Relaxed surfaces of TlTaNb12O33 (Pmmm)

Miller indices refer to the conventional cell with roughly a = 3.8 Å, b = 21.6 Å, c = 8.7 Å. A slab's termination, or an adsorbate's site, needn't be the most stable one. Unless it was free, the lattice is the bulk crystal's, which may come from another functional.

A (010) slab (24 Nb, 66 O, 2 Ta and 2 Tl atoms), relaxed in r2SCAN:
94
Lattice="7.6311 0 0 0 8.7368 0 0 0 36.4564" pbc="T T F"
Tl 0 4.368 7.755
O 1.747 2.837 9.12
O 5.884 2.837 9.12
O 1.747 5.899 9.12
O 5.884 5.899 9.12
O 1.88 0 9.487
O 5.751 0 9.487
Nb 1.89 1.688 10.395
Nb 5.741 1.688 10.395
Nb 1.89 7.049 10.395
Nb 5.741 7.049 10.395
O 3.816 1.407 10.981
O 3.816 7.33 10.981
O 0 1.381 11.054
O 0 7.356 11.054
O 1.908 2.983 12.048
O 5.723 2.983 12.048
O 1.908 5.754 12.048
O 5.723 5.754 12.048
O 1.91 0 12.26
O 5.721 0 12.26
Nb 0 0 12.749
Nb 3.816 0 12.729
Nb 1.907 4.368 13.166
Nb 5.725 4.368 13.166
O 0 4.368 13.817
O 3.816 4.368 13.814
O 3.816 1.402 13.936
O 3.816 7.335 13.936
O 0 1.403 13.96
O 0 7.333 13.96
O 1.908 2.953 15.029
O 5.724 2.953 15.029
O 1.908 5.784 15.029
O 5.724 5.784 15.029
Nb 0 2.677 15.494
Nb 3.816 2.677 15.483
Nb 0 6.06 15.494
Nb 3.816 6.06 15.483
O 0 4.368 16.423
O 3.816 4.368 16.415
O 0 1.444 16.842
O 3.816 1.439 16.826
O 0 7.293 16.842
O 3.816 7.298 16.826
Ta 0 0 18.233
O 1.908 0 18.228
Ta 3.816 0 18.223
O 5.723 0 18.228
O 0 1.439 19.63
O 3.816 1.444 19.614
O 0 7.298 19.63
O 3.816 7.293 19.614
O 0 4.368 20.041
O 3.816 4.368 20.033
Nb 0 2.677 20.973
Nb 3.816 2.677 20.962
Nb 0 6.06 20.973
Nb 3.816 6.06 20.962
O 1.908 2.953 21.428
O 5.723 2.953 21.428
O 1.908 5.784 21.428
O 5.723 5.784 21.428
O 0 1.402 22.52
O 3.816 1.403 22.497
O 0 7.335 22.52
O 3.816 7.333 22.497
O 0 4.368 22.642
O 3.816 4.368 22.64
Nb 1.909 4.368 23.291
Nb 5.722 4.368 23.291
Nb 0 0 23.727
Nb 3.816 0 23.707
O 1.906 0 24.196
O 5.725 0 24.196
O 1.908 2.983 24.408
O 5.723 2.983 24.408
O 1.908 5.754 24.408
O 5.723 5.754 24.408
O 3.816 1.381 25.402
O 3.816 7.356 25.402
O 0 1.407 25.475
O 0 7.33 25.475
Nb 1.925 1.688 26.061
Nb 5.706 1.688 26.061
Nb 1.925 7.049 26.061
Nb 5.706 7.049 26.061
O 1.936 0 26.97
O 5.696 0 26.97
O 2.069 2.837 27.336
O 5.562 2.837 27.336
O 2.069 5.899 27.336
O 5.562 5.899 27.336
Tl 3.816 4.368 28.701

A (110) slab (36 Nb, 99 O, 3 Ta and 3 Tl atoms), relaxed in r2SCAN with the first 47 atoms held:
141
Lattice="8.7368 0 0 0 21.8915 0 0 0 25.6138" pbc="T T F"
Tl 4.368 10.613 11.207
O 0 21.559 11.207
O 2.953 2.818 11.765
O 5.784 2.818 11.765
O 1.394 14.126 11.829
O 7.343 14.126 11.829
Nb 4.368 4.653 12.09
Nb 0 15.822 12.129
O 0 5.542 12.247
O 2.983 5.754 12.284
O 5.754 5.754 12.284
O 4.368 16.881 12.317
O 1.403 17.012 12.34
O 7.334 17.012 12.34
Nb 1.688 7.382 12.573
Nb 7.049 7.382 12.573
Nb 2.677 18.528 12.608
Nb 6.06 18.528 12.608
O 0 8.273 12.73
O 2.84 8.645 12.796
O 5.897 8.645 12.796
O 4.368 19.445 12.77
O 1.441 19.854 12.843
O 7.295 19.854 12.843
Ta 0 21.226 13.086
O 1.441 0.707 13.329
O 7.295 0.707 13.329
O 4.368 1.116 13.401
O 2.84 11.917 13.375
O 5.897 11.917 13.375
O 0 12.288 13.441
Nb 2.677 2.033 13.563
Nb 6.06 2.033 13.563
Nb 1.688 13.179 13.599
Nb 7.049 13.179 13.599
O 1.403 3.55 13.832
O 7.334 3.55 13.832
O 4.368 3.68 13.855
O 2.983 14.807 13.887
O 5.754 14.807 13.887
O 0 15.019 13.925
Nb 0 4.74 14.042
Nb 4.368 15.908 14.082
O 1.394 6.436 14.343
O 7.343 6.436 14.343
O 2.953 17.743 14.407
O 5.784 17.743 14.407
O 0 0.012 7.303
Tl 4.368 10.883 7.839
O 2.944 6.254 8.003
O 5.793 6.254 8.003
O 3.057 3.484 8.093
O 5.68 3.484 8.093
O 0 8.371 8.087
O 1.326 14.895 8.121
O 7.411 14.895 8.121
O 1.477 17.68 8.057
O 7.26 17.68 8.057
O 4.368 19.76 8.227
Nb 4.368 4.971 8.293
Nb 0 16.22 8.327
O 0 5.959 8.589
O 4.368 17.369 8.644
Nb 1.672 7.576 8.711
Nb 7.065 7.576 8.711
O 2.686 8.999 8.754
O 6.05 8.999 8.754
Nb 2.68 18.916 8.794
Nb 6.057 18.916 8.794
O 1.525 20.313 9.029
O 7.212 20.313 9.029
Ta 0 21.709 9.019
O 1.448 1.237 9.389
O 7.289 1.237 9.389
O 2.825 12.54 9.513
O 5.912 12.54 9.513
O 4.368 1.743 9.732
Nb 2.633 2.564 9.694
Nb 6.104 2.564 9.694
O 0 13.057 9.691
Nb 1.734 13.86 9.798
Nb 7.003 13.86 9.798
O 1.423 4.067 10.149
O 7.314 4.067 10.149
O 4.368 4.632 10.104
O 0 15.971 10.148
O 2.956 15.408 10.182
O 5.781 15.408 10.182
Nb 0 5.196 10.258
Nb 4.368 16.519 10.298
O 1.441 7.097 10.55
O 7.296 7.097 10.55
O 2.926 18.375 10.61
O 5.81 18.375 10.61
O 0 21.035 15.094
O 2.877 2.089 15.61
O 5.86 2.089 15.61
Tl 4.368 10.104 15.564
O 1.421 13.53 15.622
O 7.316 13.53 15.622
Nb 4.368 4.015 15.869
Nb 0 15.38 15.902
O 0 4.575 16.035
O 2.958 5.101 16.025
O 5.779 5.101 16.025
O 1.412 16.551 16.027
O 7.325 16.551 16.027
O 4.368 15.941 16.081
Nb 1.732 6.7 16.334
Nb 7.005 6.7 16.334
O 4.368 18.842 16.418
O 0 7.488 16.533
O 2.825 7.999 16.542
O 5.912 7.999 16.542
Nb 2.624 18.019 16.483
Nb 6.113 18.019 16.483
Ta 0 20.795 16.85
O 1.384 19.36 16.916
O 7.352 19.36 16.916
O 2.688 11.628 17.298
O 6.049 11.628 17.298
O 1.446 0.152 17.365
O 7.291 0.152 17.365
Nb 2.694 1.618 17.428
Nb 6.043 1.618 17.428
Nb 1.667 13.005 17.447
Nb 7.07 13.005 17.447
O 4.368 3.094 17.522
O 0 14.66 17.583
Nb 0 4.38 17.866
Nb 4.368 15.573 17.876
O 4.368 0.752 18.04
O 1.34 5.624 18.068
O 7.397 5.624 18.068
O 0 12.203 18.052
O 3.055 17.146 18.06
O 5.682 17.146 18.06
O 1.523 2.822 18.166
O 7.213 2.822 18.166
O 2.95 14.362 18.181
O 5.787 14.362 18.181

A (011) slab (24 Nb, 66 O, 2 Ta and 2 Tl atoms), relaxed in r2SCAN with the first 66 atoms held:
94
Lattice="3.8156 0 0 0 23.2596 0 0 0 35.4722" pbc="T T F"
O 1.908 15.904 12.153
Nb 0 16.433 12.236
O 0 3.925 12.27
Nb 1.908 4.613 12.309
O 1.908 6.234 12.895
O 0 18.145 12.875
O 1.908 13.129 13.245
O 0 1.212 13.38
Tl 0 8.348 13.688
Ta 0 19.978 13.688
O 1.908 19.978 13.688
O 0 15.484 13.995
O 1.908 3.567 14.13
O 1.908 10.462 14.48
O 0 21.811 14.5
Nb 0 0.263 15.139
Nb 1.908 12.083 15.067
O 0 12.771 15.105
O 1.908 0.793 15.222
O 0 19.228 15.547
O 1.908 7.383 15.728
Nb 0 14.891 15.749
Nb 1.908 3.051 15.834
O 1.908 14.449 15.929
O 0 2.449 16.078
O 0 16.538 16.595
O 1.908 4.608 16.698
O 1.908 11.878 16.97
O 0 0.036 17.057
Nb 0 18.444 17.198
Nb 1.908 6.627 17.278
O 1.908 18.122 17.626
O 0 13.818 17.688
O 1.908 1.856 17.847
O 0 6.16 17.784
Nb 1.908 13.351 18.194
Nb 0 1.534 18.274
O 0 19.942 18.416
O 1.908 8.1 18.502
O 1.908 15.37 18.774
O 0 3.44 18.877
O 0 17.529 19.394
O 1.908 5.529 19.544
Nb 1.908 16.927 19.638
Nb 0 5.087 19.723
O 1.908 12.595 19.744
O 0 0.75 19.925
O 1.908 19.185 20.25
Nb 0 19.715 20.333
O 0 7.206 20.368
Nb 1.908 7.895 20.406
O 1.908 9.516 20.992
O 0 21.426 20.972
O 1.908 16.411 21.342
O 0 4.494 21.477
Ta 0 0 21.785
O 1.908 0 21.785
Tl 0 11.63 21.785
O 0 18.766 22.092
O 1.908 6.849 22.228
O 0 1.833 22.597
O 1.908 13.744 22.577
Nb 0 3.545 23.236
Nb 1.908 15.365 23.164
O 0 16.053 23.202
O 1.908 4.074 23.319
O 0 15.949 7.582
O 1.908 2.046 8.231
Nb 0 15.336 9.162
O 1.908 14.693 9.415
Nb 1.908 2.115 9.917
O 0 1.458 10.329
O 0 16.826 10.346
O 1.908 3.912 10.392
O 1.908 12.007 10.672
O 0 14.267 11.269
O 1.908 0.295 11.368
Nb 1.908 13.526 11.456
Nb 0 0.083 11.874
O 0 21.494 12.092
O 0 21.743 23.38
Nb 0 19.894 23.598
Nb 1.908 6.452 24.016
O 1.908 19.683 24.104
O 0 5.711 24.203
O 1.908 7.971 24.8
O 0 3.152 25.126
O 1.908 16.066 25.081
O 0 18.52 25.144
Nb 1.908 17.863 25.555
O 1.908 5.285 26.058
Nb 0 4.642 26.31
O 1.908 17.932 27.241
O 0 4.029 27.89

A (011) slab (36 Nb, 99 O, 3 Ta and 3 Tl atoms), relaxed in r2SCAN with the first 63 atoms held:
141
Lattice="3.8156 0 0 0 23.2596 0 0 0 43.5692" pbc="T T F"
O 0 16.538 16.595
O 1.908 4.608 16.698
O 1.908 11.878 16.97
O 0 0.036 17.057
Nb 0 18.444 17.198
Nb 1.908 6.627 17.278
O 1.908 18.122 17.626
O 0 13.818 17.688
O 1.908 1.856 17.847
O 0 6.16 17.784
Nb 1.908 13.351 18.194
Nb 0 1.534 18.274
O 0 19.942 18.416
O 1.908 8.1 18.502
O 1.908 15.37 18.774
O 0 3.44 18.877
O 0 17.529 19.394
O 1.908 5.529 19.544
Nb 1.908 16.927 19.638
Nb 0 5.087 19.723
O 1.908 12.595 19.744
O 0 0.75 19.925
O 1.908 19.185 20.25
Nb 0 19.715 20.333
O 0 7.206 20.368
Nb 1.908 7.895 20.406
O 1.908 9.516 20.992
O 0 21.426 20.972
O 1.908 16.411 21.342
O 0 4.494 21.477
Ta 0 0 21.785
O 1.908 0 21.785
Tl 0 11.63 21.785
O 0 18.766 22.092
O 1.908 6.849 22.228
O 0 1.833 22.597
O 1.908 13.744 22.577
Nb 0 3.545 23.236
Nb 1.908 15.365 23.164
O 0 16.053 23.202
O 1.908 4.074 23.319
O 0 22.509 23.644
O 1.908 10.664 23.826
Nb 0 18.173 23.846
Nb 1.908 6.333 23.931
O 1.908 17.731 24.026
O 0 5.731 24.176
O 0 19.82 24.692
O 1.908 7.89 24.795
O 1.908 15.16 25.067
O 0 3.317 25.154
Nb 0 21.726 25.295
Nb 1.908 9.909 25.375
O 1.908 21.403 25.723
O 0 17.1 25.785
O 1.908 5.138 25.944
O 0 9.441 25.881
Nb 1.908 16.632 26.292
Nb 0 4.815 26.371
O 0 23.224 26.513
O 1.908 11.382 26.599
O 1.908 18.652 26.871
O 0 6.722 26.974
O 0 15.923 7.605
O 1.908 1.849 7.977
Nb 0 15.319 9.187
O 1.908 14.671 9.473
Nb 1.908 1.787 9.668
O 0 1.19 10.085
O 1.908 3.509 10.329
O 0 16.803 10.351
O 1.908 12.034 10.696
O 1.908 23.144 10.997
O 0 14.289 11.353
Nb 1.908 13.536 11.494
Nb 0 23.005 11.578
O 0 21.227 12.105
Nb 1.908 4.369 12.158
O 1.908 6.093 12.209
O 1.908 16.037 12.181
O 0 3.93 12.272
Nb 0 16.437 12.262
O 0 18.229 12.852
O 0 0.659 13.11
O 1.908 13.079 13.284
Ta 0 19.961 13.682
O 1.908 20.083 13.696
Tl 0 8.368 13.776
O 0 15.516 14.016
O 1.908 3.635 14.112
O 1.908 10.409 14.467
O 0 21.763 14.766
Nb 1.908 12.068 15.025
O 1.908 0.835 15.132
O 0 12.752 15.138
Nb 0 0.227 15.181
O 0 19.221 15.546
O 1.908 7.359 15.701
Nb 1.908 3.069 15.794
Nb 0 14.877 15.758
O 1.908 14.446 15.937
O 0 2.452 16.035
O 0 20.807 27.534
O 1.908 8.813 27.632
Nb 0 8.382 27.811
Nb 1.908 20.191 27.775
O 1.908 15.9 27.868
O 0 4.039 28.023
O 0 10.508 28.432
O 1.908 22.425 28.437
Nb 0 23.032 28.388
Nb 1.908 11.192 28.544
O 0 1.497 28.803
O 1.908 12.851 29.102
O 1.908 19.625 29.457
O 0 7.744 29.553
Tl 0 14.892 29.794
O 1.908 3.176 29.873
Ta 0 3.298 29.887
O 1.908 10.181 30.286
O 0 22.6 30.459
O 0 5.03 30.717
Nb 0 6.823 31.307
O 0 19.33 31.298
O 1.908 7.223 31.388
O 1.908 17.167 31.36
Nb 1.908 18.891 31.411
O 0 2.033 31.465
Nb 0 0.255 31.991
Nb 1.908 9.723 32.075
O 0 8.971 32.216
O 1.908 0.116 32.572
O 1.908 11.226 32.873
O 0 6.457 33.218
O 1.908 19.75 33.24
O 0 22.07 33.484
Nb 1.908 21.473 33.901
O 1.908 8.588 34.096
Nb 0 7.94 34.382
O 1.908 21.411 35.592
O 0 7.337 35.964

A (001) slab (24 Nb, 66 O, 2 Ta and 2 Tl atoms), relaxed in r2SCAN with the first 63 atoms held:
94
Lattice="3.8156 0 0 0 21.5564 0 0 0 33.7718" pbc="T T F"
O 0 1.394 11.731
O 0 4.28 11.692
O 0 7.211 11.683
O 0 14.345 11.683
O 0 17.276 11.692
O 0 20.163 11.731
Nb 1.908 7.835 11.977
Nb 1.908 13.722 11.977
Nb 0 2.74 12.967
Nb 0 18.816 12.967
O 1.908 9.117 13.129
O 1.908 12.44 13.129
O 1.908 3.2 13.242
O 1.908 18.357 13.242
O 1.908 6.181 13.273
O 1.908 15.375 13.273
O 0 1.809 14.658
O 0 4.413 14.658
Nb 1.908 5.063 14.658
Tl 0 10.778 14.658
Nb 1.908 16.493 14.658
O 0 17.143 14.658
O 0 19.747 14.658
O 1.908 6.181 16.043
O 1.908 15.375 16.043
O 1.908 3.2 16.074
O 1.908 18.357 16.074
O 1.908 9.117 16.187
O 1.908 12.44 16.187
Nb 0 2.74 16.349
Nb 0 18.816 16.349
Nb 1.908 7.835 17.339
Nb 1.908 13.722 17.339
O 0 1.394 17.585
O 0 4.28 17.624
O 0 7.211 17.633
O 0 14.345 17.633
O 0 17.276 17.624
O 0 20.163 17.585
Ta 0 0 19.026
O 1.908 0 19.026
Nb 0 5.489 19.026
O 1.908 5.966 19.026
O 1.908 8.74 19.026
O 1.908 12.817 19.026
O 1.908 15.59 19.026
Nb 0 16.068 19.026
O 0 4.28 20.429
O 0 7.211 20.42
O 0 14.345 20.42
O 0 17.276 20.429
O 0 1.394 20.468
O 0 20.163 20.468
Nb 1.908 7.835 20.714
Nb 1.908 13.722 20.714
Nb 0 2.74 21.703
Nb 0 18.816 21.703
O 1.908 9.117 21.866
O 1.908 12.44 21.866
O 1.908 3.2 21.979
O 1.908 6.181 22.01
O 1.908 15.375 22.01
O 1.908 18.357 21.979
O 1.908 6.79 7.24
O 1.908 14.766 7.24
Nb 1.908 6.283 8.853
Nb 1.908 15.274 8.853
O 0 5.5 8.997
O 0 16.057 8.997
O 0 1.868 9.321
O 0 19.688 9.321
O 1.908 4.03 9.526
O 1.908 17.526 9.526
Nb 0 3.689 9.917
O 1.908 7.801 9.891
O 1.908 13.756 9.891
Nb 0 17.867 9.917
O 1.908 0 9.967
Ta 0 0 10.203
Tl 0 10.778 23.034
O 0 1.699 23.328
O 0 19.858 23.328
O 0 4.426 23.424
O 0 17.131 23.424
Nb 1.908 5.157 23.542
Nb 1.908 16.4 23.542
O 1.908 6.301 24.811
O 1.908 15.255 24.811
Nb 0 2.651 24.975
O 1.908 3.352 24.968
O 1.908 18.204 24.968
Nb 0 18.905 24.975
O 0 1.539 26.247
O 0 20.018 26.247

A (121) slab (48 Nb, 132 O, 4 Ta and 4 Tl atoms), relaxed in r2SCAN with the first 68 atoms held:
188
Lattice="9.5336 0 0 3.0541 22.6624 0 0 0 27.9875" pbc="T T F"
O 8.584 19.004 11.647
O 4.996 4.297 11.795
O 11.311 15.975 11.916
O 9.775 5.324 12.133
O 6.551 16.954 12.237
O 2.848 2.227 12.325
O 2.291 9.932 12.38
O 9.222 13.802 12.441
O 8.584 21.481 12.451
O 5.024 7.13 12.726
Nb 3.837 8.863 12.743
O 11.302 18.764 12.817
Nb 10.134 20.387 12.808
O 7.591 3.948 12.873
Nb 6.294 5.895 12.909
O 0.764 0.54 13.009
Nb 1.527 6.3 13.04
O 9.784 8.11 13.041
Tl 7.057 11.871 13.009
O 4.331 15.631 12.978
Nb 3.054 17.441 12.978
Nb 7.821 17.847 13.11
O 6.523 19.794 13.146
Nb 3.98 3.355 13.211
O 2.813 4.977 13.201
Nb 10.278 14.879 13.275
O 9.09 16.612 13.292
O 5.53 2.26 13.568
O 4.893 9.94 13.578
O 2.291 13.81 13.638
O 11.267 21.515 13.693
O 7.563 6.787 13.781
O 4.34 18.418 13.885
O 2.804 7.766 14.102
O 9.118 19.444 14.224
O 5.53 4.737 14.371
Nb 7.08 2.937 14.499
O 2.291 16.448 14.494
O 8.213 1.504 14.554
O 4.893 13.1 14.603
Nb 3.837 14.462 14.56
Ta 0 0 14.672
O 7.695 9.562 14.742
Nb 8.751 8.2 14.785
Nb 5.507 19.726 14.846
O 4.375 21.159 14.791
O 10.297 6.214 14.85
O 7.057 17.925 14.973
O 3.469 3.218 15.121
O 9.784 14.896 15.242
O 8.248 4.244 15.459
O 5.024 15.875 15.563
O 1.321 1.148 15.651
O 10.297 8.853 15.706
O 7.695 12.723 15.767
O 7.057 20.402 15.777
O 3.497 6.051 16.052
Nb 2.31 7.784 16.069
O 9.775 17.685 16.143
Nb 8.607 19.308 16.134
O 6.064 2.868 16.199
Nb 4.767 4.816 16.235
Tl 5.53 10.792 16.335
O 2.804 14.552 16.304
Nb 11.061 16.362 16.304
O 11.824 22.123 16.335
Nb 9.534 5.221 16.366
O 8.257 7.031 16.367
O 1.932 10.357 6.746
O 7.095 16.339 6.809
O 1.973 3.497 7.429
O 12.223 22.327 7.611
O 4.371 0.773 7.699
O 9.175 6.414 7.718
O 5.438 18.65 7.865
O 7.351 11.041 8.038
O 3.606 8.156 8.071
Nb 2.82 9.925 8.142
Nb 6.844 17.402 8.124
Ta 3.257 2.28 8.205
Nb 0.904 5.087 8.15
O 9.968 20.693 8.265
O 4.407 10.882 8.379
Nb 8.763 22.157 8.537
O 6.766 5.337 8.568
O 8.347 18.514 8.58
O 3.258 17.224 8.725
O 4.527 3.405 8.88
O 6.84 8.263 8.947
O 2.135 6.028 8.974
Nb 6.178 10.253 9.041
Nb 11.782 21.691 9.134
O 10.674 14.981 9.183
O 3.245 20.028 9.231
O 6.994 0.406 9.342
Nb 7.955 6.888 9.281
O 9.407 4.539 9.528
Nb 4.354 18.541 9.462
O 2.4 1.705 9.649
O 5.961 16.678 9.643
O 1.815 9.271 9.691
Nb 3.423 7.475 9.848
Tl 8.469 12.885 9.823
O 7.903 21.201 9.806
Nb 5.793 4.511 9.882
O 4.626 6.125 9.927
Nb 9.54 19.183 9.881
Nb 2.273 16.003 9.978
O 10.603 17.802 9.987
O 0.28 0.038 10.324
O 7.151 3.247 10.308
O 9.187 7.707 10.325
O 3.836 14.942 10.266
O 5.87 19.558 10.514
O 6.451 11.009 10.597
O 4.367 8.808 10.771
O 10.591 20.56 10.83
O 7.174 5.819 11.01
O 3.867 17.606 11.189
Nb 8.657 3.935 11.303
O 9.228 10.544 11.319
O 6.401 14.19 11.291
Nb 5.358 15.566 11.262
Ta 1.514 0.993 11.414
O 9.794 2.556 11.39
Nb 10.3 9.2 11.408
O 2.295 7.276 11.505
O 5.89 22.252 11.514
Nb 6.918 20.73 11.558
O 1.306 3.993 16.402
Nb 2.442 2.286 16.476
Nb 6.226 16.785 16.498
O 5.046 18.717 16.471
Nb 8.677 13.854 16.628
O 7.546 15.566 16.6
O 3.859 1.085 16.766
O 10.232 12.752 16.907
O 3.381 8.805 16.967
O 9.735 20.371 17.087
O 6.026 5.741 17.187
O 2.803 17.332 17.191
O 1.336 6.631 17.4
O 7.626 18.281 17.511
O 3.897 3.686 17.69
O 3.307 11.768 17.68
Nb 2.337 13.233 17.739
Nb 5.412 1.683 17.758
O 6.615 0.363 17.867
O 10.316 15.4 17.901
O 8.762 4.885 18.181
Nb 7.347 7.042 18.199
O 3.008 20.179 18.21
Ta 11.039 21.485 18.237
O 1.517 2.298 18.257
O 6.441 8.499 18.307
O 5.336 16.67 18.265
Nb 4.082 18.685 18.273
O 8.017 13.824 18.538
O 6.547 3.073 18.716
O 3.734 14.384 18.745
O 9.291 0.265 19.245
O 4.396 1.722 19.326
Nb 1.223 6.563 19.309
O 8.969 7.301 19.291
O 5.627 19.066 19.27
Tl 4.027 9.836 19.421
O 10.885 13.331 19.449
Nb 7.375 18.044 19.419
Nb 7.613 4.225 19.509
O 1.89 4.822 19.698
Nb 4.059 15.871 19.713
O 8.212 16.342 19.693
O 3.417 17.685 19.733
Nb 0.551 1.805 19.761
Nb 3.315 3.332 19.751
O 6.804 5.855 19.79
Nb 10.112 14.988 19.823
O 10.369 21.084 19.774
O 2.324 7.753 19.904
Nb 7.181 14.245 20.203
O 8.366 19.122 20.262
O 8.833 3.097 20.463
O 2.146 15.639 20.533
O 6.454 12.766 20.675
O 5.587 15.471 20.69
O 2.074 2.08 20.795
O 4.463 4.086 20.759
O 8.865 14.325 21.134

A (120) slab (36 Nb, 99 O, 3 Ta and 3 Tl atoms), relaxed in r2SCAN with the first 56 atoms held:
141
Lattice="8.7368 0 0 0 22.8673 0 0 0 26.9066" pbc="T T F"
O 1.403 4.035 11.285
O 7.334 4.035 11.285
O 4.368 4.16 11.329
Nb 0 16.42 11.622
Nb 0 5.174 11.688
O 0 22.231 11.655
O 4.368 17.434 11.981
O 1.403 17.559 12.025
O 7.334 17.559 12.025
O 2.84 12.363 12.209
O 5.897 12.363 12.209
O 1.394 6.798 12.263
O 7.343 6.798 12.263
O 0 12.719 12.335
Nb 2.677 19.011 12.539
Nb 6.06 19.011 12.539
Nb 1.688 13.572 12.637
Nb 7.049 13.572 12.637
O 2.953 2.379 12.723
O 5.784 2.379 12.723
O 4.368 19.889 12.85
O 1.441 20.28 12.988
O 7.295 20.28 12.988
O 2.983 15.131 13.189
O 5.754 15.131 13.189
Nb 4.368 4.136 13.344
O 0 15.333 13.261
Tl 4.368 10.16 13.453
Ta 0 21.594 13.453
O 0 4.987 13.646
Nb 4.368 16.185 13.562
O 2.983 5.19 13.718
O 5.754 5.19 13.718
O 1.441 0.041 13.918
O 7.295 0.041 13.918
O 4.368 0.432 14.057
O 2.953 17.941 14.184
O 5.784 17.941 14.184
Nb 1.688 6.749 14.269
Nb 7.049 6.749 14.269
Nb 2.677 1.31 14.368
Nb 6.06 1.31 14.368
O 0 7.602 14.571
O 1.394 13.523 14.644
O 7.343 13.523 14.644
O 2.84 7.957 14.697
O 5.897 7.957 14.697
O 1.403 2.761 14.882
O 7.334 2.761 14.882
O 4.368 2.887 14.926
Nb 0 15.146 15.218
Nb 0 3.901 15.285
O 0 20.957 15.252
O 4.368 16.161 15.577
O 1.403 16.286 15.622
O 7.334 16.286 15.622
O 1.332 16.212 7.52
O 7.405 16.212 7.52
O 0 0.389 7.888
Nb 0 17.455 7.941
O 1.471 18.976 7.947
O 7.265 18.976 7.947
O 4.368 18.546 8.443
O 4.368 20.977 8.446
O 2.823 13.604 8.641
O 5.913 13.604 8.641
O 0 14.115 8.739
Nb 2.666 20.076 8.866
Nb 6.071 20.076 8.866
Nb 1.731 14.886 9.013
Nb 7.006 14.886 9.013
O 3.042 3.765 9.167
O 5.695 3.765 9.167
O 1.532 21.428 9.334
O 7.205 21.428 9.334
Ta 0 22.824 9.56
Nb 4.368 5.114 9.679
O 2.974 6.485 9.686
O 5.763 6.485 9.686
O 2.949 16.351 9.654
O 5.787 16.351 9.654
O 0 16.874 9.703
Tl 4.368 11.703 9.814
Nb 4.368 17.434 9.915
O 1.44 1.319 10.147
O 7.297 1.319 10.147
O 0 6.174 10.134
O 0 8.617 10.078
O 4.368 1.74 10.462
Nb 1.669 7.687 10.536
Nb 7.068 7.687 10.536
Nb 2.634 2.59 10.633
Nb 6.102 2.59 10.633
O 2.925 19.207 10.56
O 5.812 19.207 10.56
O 2.654 9.025 11.025
O 6.083 9.025 11.025
O 1.369 14.771 11.048
O 7.368 14.771 11.048
O 1.37 5.53 15.904
O 7.367 5.53 15.904
O 2.683 11.304 16.004
O 6.054 11.304 16.004
Nb 2.634 17.737 16.236
Nb 6.102 17.737 16.236
O 2.878 1.019 16.389
O 5.859 1.019 16.389
Nb 1.662 12.655 16.357
Nb 7.075 12.655 16.357
O 4.368 18.598 16.42
O 0 11.708 16.776
O 0 14.159 16.796
O 1.377 19.019 16.825
O 7.36 19.019 16.825
Tl 4.368 8.729 16.932
Nb 4.368 2.842 16.982
Ta 0 20.448 16.969
O 0 3.391 17.223
O 2.97 13.901 17.219
O 5.767 13.901 17.219
Nb 4.368 15.206 17.207
O 2.961 3.901 17.313
O 5.776 3.901 17.313
O 3.039 16.627 17.712
O 5.698 16.627 17.712
O 1.438 21.622 17.683
O 7.299 21.622 17.683
Nb 1.73 5.416 17.885
Nb 7.006 5.416 17.885
Nb 2.681 0.184 18.064
Nb 6.055 0.184 18.064
O 0 6.147 18.263
O 2.82 6.69 18.254
O 5.917 6.69 18.254
O 4.368 1.646 18.44
O 4.368 22.11 18.507
O 1.514 1.237 19.005
O 7.223 1.237 19.005
Nb 0 2.854 18.985
O 1.343 4.033 19.409
O 7.394 4.033 19.409
